Relaxed structures: P63/mmc MnSb(10-11) on I4/mmm MoSi2(101)

3 cells of MnSb(10-11) on 6 of MoSi2(101), with [1-10-1] along [11-1]; the film is strained by −0.1% and −3.3% in the plane and +1.9% along its normal. The learned potential PET-MAD placed the film on the substrate, for up to three pairs of terminations. DFT then relaxed up to 6 Å on each side of the interface, with the rest of the substrate held and the rest of the film rigid, and the same atoms of each slab alone.

The interface (24 Mn, 24 Mo, 24 Sb and 48 Si atoms), relaxed in r2SCAN+rVV10:
120
Lattice="-3.1979 8.4462 0 -7.9947 -4.2231 0 0 0 35.84" pbc="T T F"
Si -6.395 -1.147 6.6
Si -3.197 -1.147 6.6
Si -7.994 3.076 6.6
Si -4.796 3.076 6.6
Si -1.598 3.076 6.6
Si -3.197 7.3 6.6
Mo -7.993 0.642 7.496
Mo -4.795 0.642 7.496
Mo -1.597 0.642 7.496
Mo -9.592 4.865 7.496
Mo -6.394 4.865 7.496
Mo -3.196 4.865 7.496
Si -7.993 -1.813 8.402
Si -4.795 -1.813 8.402
Si -9.592 2.41 8.402
Si -6.394 2.41 8.402
Si -3.196 2.41 8.402
Si -4.795 6.634 8.402
Si -7.994 -4.218 9.375
Si -9.593 0.005 9.375
Si -6.395 0.005 9.375
Si -3.198 0.005 9.375
Si -7.994 4.228 9.375
Si -4.796 4.228 9.375
Mo -6.396 -2.428 10.397
Mo -7.995 1.795 10.397
Mo -4.797 1.795 10.397
Mo -1.599 1.795 10.397
Mo -6.396 6.018 10.397
Mo -3.198 6.018 10.397
Si -7.995 -0.625 11.367
Si -4.797 -0.625 11.367
Si -1.599 -0.625 11.367
Si -9.594 3.598 11.367
Si -6.396 3.598 11.367
Si -3.198 3.598 11.367
Si -7.997 -3.019 12.345
Si -9.601 1.185 12.338
Si -6.397 1.194 12.34
Si -7.994 5.429 12.345
Si -3.196 1.2 12.351
Si -4.8 5.421 12.35
Mo -6.394 -1.221 13.344
Mo -3.189 -1.232 13.334
Mo -7.995 3.006 13.326
Mo -4.796 2.997 13.336
Mo -1.597 2.996 13.329
Mo -3.204 7.224 13.334
Si -4.768 0.577 14.348
Si -1.58 0.573 14.33
Si -9.605 4.801 14.342
Si -7.992 0.558 14.352
Si -6.397 4.804 14.359
Si -3.251 4.77 14.382
Si -9.608 2.315 15.103
Si -6.401 2.375 15.19
Si -8.018 -1.798 15.32
Si -4.802 -1.814 15.3
Si -3.211 2.409 15.364
Si -4.722 6.584 15.369
Mo -3.156 -0.067 16.212
Mo -1.606 4.196 16.218
Mo -6.379 -0.007 16.282
Mo -4.875 4.123 16.301
Mo -11.148 4.184 16.313
Mo -8.036 4.202 16.294
Si -1.57 1.706 17.142
Si -6.416 5.983 17.1
Si -6.465 -2.409 17.154
Si -4.576 1.573 17.356
Si -9.559 2.333 17.39
Si -7.006 2.23 17.463
Mn -3.974 6.117 17.958
Mn -4.723 -0.813 18.403
Mn -8.243 0.396 18.484
Sb -4.863 3.717 19.223
Mn -11.151 4.239 19.328
Sb -8.559 5.207 19.478
Sb -1.202 2.449 19.665
Mn -3.677 1.321 19.791
Mn -7.455 2.766 19.823
Sb -2.456 -1.107 19.993
Sb -10.015 1.748 20.172
Sb -6.22 0.358 20.281
Mn -2.931 3.655 21.337
Mn -6.474 5.025 21.278
Mn -7.075 -2.032 21.377
Sb -3.185 8.346 22.533
Sb -3.728 1.311 22.597
Sb -7.43 2.741 22.599
Mn -2.49 -1.116 22.844
Mn -9.962 1.7 22.928
Mn -6.254 0.259 22.967
Sb -4.989 -2.175 23.161
Sb -8.788 -0.753 23.172
Sb -4.496 4.89 23.185
Mn -1.642 1.16 24.414
Mn -5.373 2.568 24.414
Mn -9.104 3.975 24.414
Sb -2.519 -1.156 25.703
Sb -6.25 0.252 25.703
Sb -9.981 1.659 25.703
Mn -5.04 -2.183 25.96
Mn -8.771 -0.775 25.96
Mn -4.507 4.856 25.96
Sb -7.56 -3.209 26.218
Sb -3.296 2.422 26.218
Sb -7.027 3.83 26.218
Mn -4.173 0.106 27.507
Mn -7.904 1.514 27.507
Mn -3.64 7.144 27.507
Sb -5.05 -2.21 28.796
Sb -8.781 -0.803 28.796
Sb -4.517 4.828 28.796
Mn -7.571 -3.237 29.054
Mn -3.307 2.394 29.054
Mn -7.038 3.802 29.054
Sb -2.097 -0.04 29.311
Sb -5.827 1.368 29.311
Sb -9.558 2.775 29.311

The strained slab of P63/mmc MnSb(10-11) alone (24 Mn and 24 Sb atoms), relaxed in r2SCAN+rVV10:
48
Lattice="-3.1979 8.4462 0 -7.9947 -4.2231 0 0 0 25.6" pbc="T T F"
Mn -4.662 -1.207 7.458
Mn -8.393 0.2 7.458
Mn -4.129 5.831 7.458
Sb -1.268 2.134 8.401
Sb -4.999 3.542 8.401
Sb -8.73 4.949 8.401
Mn -3.734 1.249 8.937
Mn -7.465 2.656 8.937
Mn -3.201 8.287 8.937
Sb -2.515 -1.166 9.053
Sb -6.246 0.242 9.053
Sb -9.977 1.65 9.053
Mn -7.129 -2.086 10.306
Mn -2.866 3.545 10.307
Mn -6.596 4.953 10.306
Sb -3.732 1.261 11.677
Sb -7.463 2.668 11.677
Sb -3.199 8.299 11.677
Mn -2.528 -1.193 11.897
Mn -6.259 0.215 11.897
Mn -9.99 1.623 11.897
Sb -5.047 -2.217 12.19
Sb -8.778 -0.81 12.19
Sb -4.514 4.821 12.19
Mn -1.656 1.114 13.444
Mn -5.387 2.522 13.444
Mn -9.118 3.929 13.444
Sb -2.533 -1.202 14.733
Sb -6.264 0.205 14.733
Sb -9.995 1.613 14.733
Mn -5.053 -2.229 14.991
Mn -8.784 -0.821 14.991
Mn -4.52 4.81 14.991
Sb -7.574 -3.255 15.249
Sb -3.31 2.376 15.249
Sb -7.041 3.784 15.249
Mn -4.187 0.06 16.538
Mn -7.918 1.467 16.538
Mn -3.654 7.098 16.538
Sb -5.064 -2.257 17.827
Sb -8.795 -0.849 17.827
Sb -4.531 4.782 17.827
Mn -7.584 -3.283 18.084
Mn -3.321 2.348 18.084
Mn -7.051 3.756 18.084
Sb -2.11 -0.086 18.342
Sb -5.841 1.322 18.342
Sb -9.572 2.729 18.342
